Relaxed crystal structures

Ba2SnO3 (P63/mcm), relaxed in r2SCAN:
{"group": "P6_3/mcm", "cell": {"a": 6.377, "c": 6.929}, "sites": [["Ba", "4d", "1/3", "2/3", 0], ["Sn", "2a", 0, 0, 0.25], ["O", "6g", 0.3404, 0, 0.25]]}

Ba2SnO3 (P-3), relaxed in r2SCAN:
{"group": "P-3", "cell": {"a": 6.335, "c": 7.246}, "sites": [["Ba", "1a", 0, 0, 0], ["Ba", "1b", 0, 0, 0.5], ["Ba", "2d", "1/3", "2/3", 0.6297], ["Sn", "2d", "1/3", "2/3", 0.1398], ["O", "6g", 0.095, 0.364, 0.2866]]}

Ba2SnO3 (P-3m1), relaxed in r2SCAN:
{"group": "P-3m1", "cell": {"a": 6.427, "c": 7.114}, "sites": [["Ba", "1a", 0, 0, 0], ["Ba", "1b", 0, 0, 0.5], ["Ba", "2d", "1/3", "2/3", 0.6094], ["Sn", "2d", "1/3", "2/3", 0.1278], ["O", "6i", 0.1816, 0.3632, 0.2867]]}

Ba2SnO3 (P63), relaxed in r2SCAN:
{"group": "P6_3", "cell": {"a": 6.361, "c": 7.177}, "sites": [["Ba", "2a", 0, 0, 0], ["Ba", "2b", "1/3", "2/3", 0.6596], ["Sn", "2b", "1/3", "2/3", 0.1485], ["O", "6c", 0.0821, 0.3593, 0.2859]]}

Ba2SnO3 (P21/c), relaxed in r2SCAN:
{"group": "P2_1/n", "cell": {"a": 6.264, "b": 7.257, "c": 10.939, "beta": 90.72}, "sites": [["Ba", "4e", 0.2572, 0.3712, 0.5788], ["Ba", "4e", 0.2538, 0.9964, 0.2757], ["Sn", "4e", 0.2493, 0.8432, 0.5771], ["O", "4e", 0.0522, 0.7282, 0.702], ["O", "4e", 0.5129, 0.6894, 0.6232], ["O", "4e", 0.168, 0.6804, 0.4296]]}

Ba2SnO3 (Pnma), relaxed in r2SCAN:
{"group": "Pnma", "cell": {"a": 7.255, "b": 6.178, "c": 11.322}, "sites": [["Ba", "4c", 0.377, 0.25, 0.5566], ["Ba", "4c", 1.015, 0.25, 0.2768], ["Sn", "4c", 0.841, 0.25, 0.5757], ["O", "4c", 0.7073, 0.25, 0.4168], ["O", "8d", 0.6822, 0.0038, 0.6377]]}

Ba2SnO3 (P21/c), relaxed in r2SCAN:
{"group": "P2_1/c", "cell": {"a": 10.92, "b": 7.263, "c": 12.549, "beta": 90.2}, "sites": [["Ba", "4e", 0.7574, -0.0007, 0.6568], ["Ba", "4e", 0.748, 0.5011, 0.6149], ["Ba", "4e", 0.103, 0.8704, 0.6196], ["Ba", "4e", 0.5755, 0.6269, 0.8804], ["Sn", "4e", 0.0908, 0.3459, 0.6127], ["Sn", "4e", 0.5818, 0.1528, 0.8858], ["O", "4e", 0.927, 0.2559, 0.6678], ["O", "4e", 0.2025, 0.1845, 0.7088], ["O", "4e", 0.1089, 0.1796, 0.4823], ["O", "4e", 0.4251, 0.2992, 0.9114], ["O", "4e", 0.6846, 0.3124, 0.9868], ["O", "4e", 0.631, 0.2907, 0.7502]]}

Ba2SnO3 (P21/c), relaxed in r2SCAN:
{"group": "P2_1/c", "cell": {"a": 5.678, "b": 11.604, "c": 8.061, "beta": 90.12}, "sites": [["Ba", "4e", 0.248, 0.149, 0.0739], ["Ba", "4e", 0.2598, 0.5211, 0.1635], ["Sn", "4e", 0.2455, 0.8461, 0.2019], ["O", "4e", 0.5969, 0.8208, 0.2365], ["O", "4e", 0.2585, 0.9203, 0.9705], ["O", "4e", 0.2323, 1.001, 0.3327]]}

Ba2SnO3 (P21/c), relaxed in r2SCAN:
{"group": "P2_1/n", "cell": {"a": 6.397, "b": 7.248, "c": 10.963, "beta": 89.99}, "sites": [["Ba", "2a", 0, 0, 0], ["Ba", "2c", 0, 0.5, 0], ["Ba", "4e", 0.016, 0.8605, 0.3335], ["Sn", "4e", -0.0042, 0.3566, 0.3427], ["O", "4e", 0.0721, 0.2317, 0.1796], ["O", "4e", 0.1584, 0.1768, 0.452], ["O", "4e", 0.7037, 0.2463, 0.3646]]}

Ba2SnO3 (P21/c), relaxed in r2SCAN+rVV10:
{"group": "P2_1/n", "cell": {"a": 6.222, "b": 7.196, "c": 10.892, "beta": 90.64}, "sites": [["Ba", "4e", 0.2565, 0.3721, 0.5797], ["Ba", "4e", 0.2531, 0.998, 0.2768], ["Sn", "4e", 0.2498, 0.8455, 0.5772], ["O", "4e", 0.0535, 0.7245, 0.7013], ["O", "4e", 0.5147, 0.691, 0.6235], ["O", "4e", 0.1708, 0.6817, 0.4289]]}
